Relaxed point defects in Fe2Co5Ti (Pbam)

Each is one defect in a periodic cell, named by the atoms that it adds and removes. Nearby atoms may have rearranged, and its site needn't be the most stable one. Unless it was free, the lattice is the bulk crystal's, which may come from another functional.

One Ti vacancy (Co40Fe16Ti7, net moment 106.3 μB), relaxed in r2SCAN:
63
Lattice="-4.9119 0 7.9555 -4.9119 0 -7.9555 0 -9.5876 0" pbc="T T T"
Co -5.634 -7.139 -5.954
Co -4.232 -2.443 -5.971
Co -4.986 -4.728 -5.867
Co -4.916 -0.02 -5.95
Co -6.503 -8.453 -3.98
Fe -4.124 -8.349 -3.974
Fe -6.621 -6.041 -3.989
Co -4.093 -5.923 -4.031
Fe -3.286 -3.548 -3.991
Fe -5.71 -1.368 -3.961
Co -3.336 -1.154 -3.973
Ti -5.033 -4.696 -2.126
Ti -2.462 -9.584 -1.98
Co -8.109 -7.203 -1.966
Co -5.656 -7.165 -1.998
Co -3.203 -7.188 -2.001
Co -2.527 -4.786 -2.002
Co -6.676 -2.416 -1.991
Co -4.206 -2.389 -1.959
Co -1.743 -2.396 -1.97
Ti -7.37 -0.011 -1.99
Co -4.921 -0.008 -1.993
Co -7.436 -4.823 -1.944
Co -4.13 -5.918 -0.055
Co -6.482 -8.443 -0.003
Co -1.574 -8.441 0.021
Fe -9.014 -8.332 0.012
Fe -4.104 -8.345 -0.001
Fe -6.653 -6.041 0.014
Fe -1.738 -6.036 0.002
Co -5.833 -3.655 0.003
Co -0.902 -3.677 0.05
Fe -8.223 -3.569 0.026
Fe -3.304 -3.572 -0.007
Fe -0.799 -1.259 0.006
Co -8.241 -1.154 0.009
Fe -5.708 -1.248 0.007
Co -3.324 -1.156 0.016
Co -9.069 -5.89 0.115
Co -8.08 -7.219 1.991
Co -5.639 -7.184 1.991
Co -3.183 -7.199 1.979
Co -7.459 -4.794 2.002
Ti -4.942 -4.796 1.997
Co -2.442 -4.813 1.975
Co -6.66 -2.394 1.995
Co -4.197 -2.423 2.003
Co -1.755 -2.445 2.025
Ti -7.372 -0.003 1.993
Co -4.913 -0.004 1.992
Ti -2.453 -0.019 2.005
Co -6.499 -8.433 3.986
Fe -4.117 -8.35 3.982
Fe -6.612 -6.027 3.976
Co -4.072 -5.936 3.983
Co -5.799 -3.631 3.98
Fe -3.074 -3.571 3.998
Fe -5.727 -1.226 3.986
Co -3.345 -1.179 3.988
Co -5.655 -7.182 5.979
Ti -4.962 -4.797 5.97
Co -4.203 -2.428 5.972
Co -4.917 -0.005 5.979

One Fe vacancy (Co40Fe15Ti8, net moment 101.2 μB), relaxed in r2SCAN:
63
Lattice="-4.9119 0 7.9555 -4.9119 0 -7.9555 0 -9.5876 0" pbc="T T T"
Co -5.664 -7.171 -5.952
Ti -4.93 -4.768 -5.98
Co -4.222 -2.371 -5.978
Co -4.979 -9.535 -5.927
Fe -4.175 -8.34 -3.973
Fe -6.586 -6.025 -3.972
Co -4.05 -5.936 -3.995
Co -5.79 -3.629 -3.986
Fe -3.259 -3.542 -3.98
Fe -5.784 -1.21 -3.956
Co -3.388 -1.134 -3.996
Co -6.586 -8.453 -3.904
Co -4.981 -9.585 -1.973
Ti -2.504 -9.58 -1.993
Co -8.11 -7.224 -1.96
Co -5.655 -7.172 -1.996
Co -3.2 -7.189 -1.991
Co -7.395 -4.784 -1.977
Ti -4.932 -4.792 -1.996
Co -2.477 -4.777 -1.992
Co -6.666 -2.403 -2.005
Co -4.206 -2.4 -1.991
Co -1.745 -2.354 -1.984
Ti -7.503 -0.109 -1.797
Co -6.507 -8.411 0
Fe -4.142 -8.352 0
Co -1.594 -8.445 0
Co -9.103 -8.294 0
Fe -6.602 -6.011 0
Fe -1.689 -6.019 0
Co -8.992 -5.939 0
Co -4.068 -5.945 0
Co -5.808 -3.649 0
Fe -3.294 -3.559 0
Co -0.908 -3.593 0
Fe -8.177 -3.403 0
Fe -5.676 -1.271 0
Co -3.302 -1.153 0
Fe -0.563 -1.203 0
Ti -7.503 -0.109 1.797
Co -4.981 -9.585 1.973
Ti -2.504 -9.58 1.992
Co -8.11 -7.224 1.96
Co -5.655 -7.172 1.996
Co -3.2 -7.189 1.991
Co -7.395 -4.784 1.976
Ti -4.932 -4.792 1.996
Co -2.477 -4.777 1.992
Co -6.666 -2.403 2.005
Co -4.206 -2.4 1.991
Co -1.745 -2.354 1.984
Co -6.586 -8.453 3.904
Fe -4.175 -8.34 3.972
Fe -6.586 -6.025 3.972
Co -4.05 -5.936 3.995
Co -5.79 -3.629 3.986
Fe -3.259 -3.542 3.98
Fe -5.784 -1.21 3.956
Co -3.388 -1.134 3.995
Co -4.979 -9.535 5.927
Co -5.664 -7.171 5.952
Ti -4.93 -4.768 5.98
Co -4.222 -2.371 5.978

One Co vacancy (Co39Fe16Ti8, net moment 102 μB), relaxed in r2SCAN:
63
Lattice="-4.9119 0 7.9555 -4.9119 0 -7.9555 0 -9.5876 0" pbc="T T T"
Ti -4.821 -4.899 -6.141
Co -4.926 -9.573 -5.979
Co -4.203 -2.415 -5.981
Co -5.651 -7.198 -5.95
Co -6.53 -8.426 -3.974
Fe -4.15 -8.339 -3.977
Fe -6.532 -6.01 -3.999
Co -4.014 -5.934 -3.99
Co -5.73 -3.663 -4.047
Fe -3.225 -3.551 -3.975
Fe -5.733 -1.236 -3.986
Co -3.355 -1.143 -3.989
Ti -7.391 -9.565 -1.979
Co -4.932 -9.577 -1.992
Co -8.095 -7.168 -1.979
Co -5.659 -7.155 -1.987
Co -3.2 -7.197 -1.989
Co -7.337 -4.755 -2.027
Ti -4.903 -4.789 -1.992
Co -2.425 -4.797 -1.974
Co -6.656 -2.374 -2.006
Co -4.2 -2.399 -1.994
Co -1.747 -2.386 -1.991
Ti -2.475 -0.002 -1.991
Co -6.499 -8.389 0
Fe -4.115 -8.362 0
Co -1.6 -8.442 0
Fe -9.054 -8.196 0
Fe -1.72 -6.063 0
Fe -6.834 -5.998 0
Co -4.098 -5.956 0
Co -5.776 -3.646 0
Fe -3.263 -3.569 0
Co -0.894 -3.624 0
Fe -8.122 -3.505 0
Fe -5.731 -1.231 0
Co -3.346 -1.16 0
Fe -0.804 -1.225 0
Co -8.254 -1.11 0
Ti -7.391 -9.565 1.979
Co -4.932 -9.577 1.992
Co -8.095 -7.168 1.979
Co -5.659 -7.155 1.987
Co -3.2 -7.197 1.989
Co -7.337 -4.755 2.027
Ti -4.903 -4.789 1.992
Co -2.425 -4.797 1.974
Co -6.656 -2.374 2.006
Co -4.2 -2.399 1.994
Co -1.747 -2.386 1.991
Ti -2.475 -0.002 1.991
Co -6.53 -8.426 3.974
Fe -4.15 -8.339 3.977
Fe -6.532 -6.01 3.999
Co -4.014 -5.934 3.99
Co -5.73 -3.663 4.047
Fe -3.225 -3.551 3.975
Fe -5.733 -1.236 3.986
Co -3.355 -1.143 3.989
Co -5.651 -7.198 5.95
Co -4.926 -9.573 5.979
Co -4.203 -2.415 5.981
Ti -4.821 -4.899 6.141
